Relaxed crystal structures

K2NiF4 (I4/mmm), relaxed in HSE06:
{"group": "I4/mmm", "cell": {"a": 4.031, "c": 13.142}, "sites": [["K", "4e", 0, 0, 0.3544], ["Ni", "2a", 0, 0, 0], ["F", "4c", 0, 0.5, 0], ["F", "4e", 0, 0, 0.1528]]}

K3Ni2F7 (I4/mmm), relaxed in r2SCAN+U:
{"group": "I4/mmm", "cell": {"a": 4.015, "c": 21.025}, "sites": [["K", "2b", 0, 0, 0.5], ["K", "4e", 0, 0, 0.3156], ["Ni", "4e", 0, 0, 0.0962], ["F", "2a", 0, 0, 0], ["F", "8g", 0, 0.5, 0.0949], ["F", "4e", 0, 0, 0.191]]}

Rb3NiF5 (P4/mmm), relaxed in r2SCAN+U:
{"group": "P4/mmm", "cell": {"a": 4.071, "c": 9.652}, "sites": [["Ni", "1a", 0, 0, 0], ["F", "2f", 0, 0.5, 0], ["F", "2g", 0, 0, 0.2084], ["Rb", "2h", 0.5, 0.5, 0.2083], ["Rb", "1b", 0, 0, 0.5], ["F", "1d", 0.5, 0.5, 0.5]]}

Rb7Ni2F11 (I4/mmm), relaxed in r2SCAN+U:
{"group": "I4/mmm", "cell": {"a": 4.053, "c": 44.346}, "sites": [["Rb", "2b", 0, 0, 0.5], ["Rb", "4e", 0, 0, 0.4083], ["Rb", "4e", 0, 0, 0.1553], ["Rb", "4e", 0, 0, 0.2815], ["Ni", "4e", 0, 0, 0.0463], ["F", "2a", 0, 0, 0], ["F", "8g", 0, 0.5, 0.0463], ["F", "4e", 0, 0, 0.0916], ["F", "4e", 0, 0, 0.3443], ["F", "4e", 0, 0, 0.2183]]}

Cs4Rb3Ni2F11 (I4/mmm), relaxed in r2SCAN+U:
{"group": "I4/mmm", "cell": {"a": 4.147, "c": 46.035}, "sites": [["Rb", "2b", 0, 0, 0.5], ["Rb", "4e", 0, 0, 0.4131], ["Cs", "4e", 0, 0, 0.1511], ["Cs", "4e", 0, 0, 0.2832], ["Ni", "4e", 0, 0, 0.044], ["F", "2a", 0, 0, 0], ["F", "8g", 0, 0.5, 0.044], ["F", "4e", 0, 0, 0.0869], ["F", "4e", 0, 0, 0.35], ["F", "4e", 0, 0, 0.2173]]}

Tl2NiF4 (I4/mmm), relaxed in r2SCAN+U:
{"group": "I4/mmm", "cell": {"a": 4.046, "c": 14.084}, "sites": [["Tl", "4e", 0, 0, 0.3514], ["Ni", "2a", 0, 0, 0], ["F", "4c", 0, 0.5, 0], ["F", "4e", 0, 0, 0.141]]}

Cs4Tl3Ni2F11 (I4/mmm), relaxed in r2SCAN+U:
{"group": "I4/mmm", "cell": {"a": 4.142, "c": 46.178}, "sites": [["Tl", "2b", 0, 0, 0.5], ["Tl", "4e", 0, 0, 0.4122], ["Cs", "4e", 0, 0, 0.151], ["Cs", "4e", 0, 0, 0.2831], ["Ni", "4e", 0, 0, 0.0439], ["F", "2a", 0, 0, 0], ["F", "8g", 0, 0.5, 0.0443], ["F", "4e", 0, 0, 0.0863], ["F", "4e", 0, 0, 0.3493], ["F", "4e", 0, 0, 0.2172]]}

Cs4Rb3Ni2F11 (I4mm), relaxed in r2SCAN+U:
{"group": "I4mm", "cell": {"a": 4.159, "c": 45.969}, "sites": [["Ni", "2a", 0, 0, 0], ["Ni", "2a", 0, 0, 0.6473], ["Rb", "2a", 0, 0, 0.1044], ["Rb", "2a", 0, 0, 0.1904], ["Rb", "2a", 0, 0, 0.5427], ["Cs", "2a", 0, 0, 0.3199], ["Cs", "2a", 0, 0, 0.4523], ["Cs", "2a", 0, 0, 0.7546], ["Cs", "2a", 0, 0, 0.8869], ["F", "2a", 0, 0, 0.0431], ["F", "2a", 0, 0, 0.2534], ["F", "2a", 0, 0, 0.385], ["F", "2a", 0, 0, 0.6042], ["F", "2a", 0, 0, 0.6905], ["F", "2a", 0, 0, 0.8215], ["F", "2a", 0, 0, 0.9565], ["F", "4b", 0, 0.5, 0.0001], ["F", "4b", 0, 0.5, 0.1474]]}
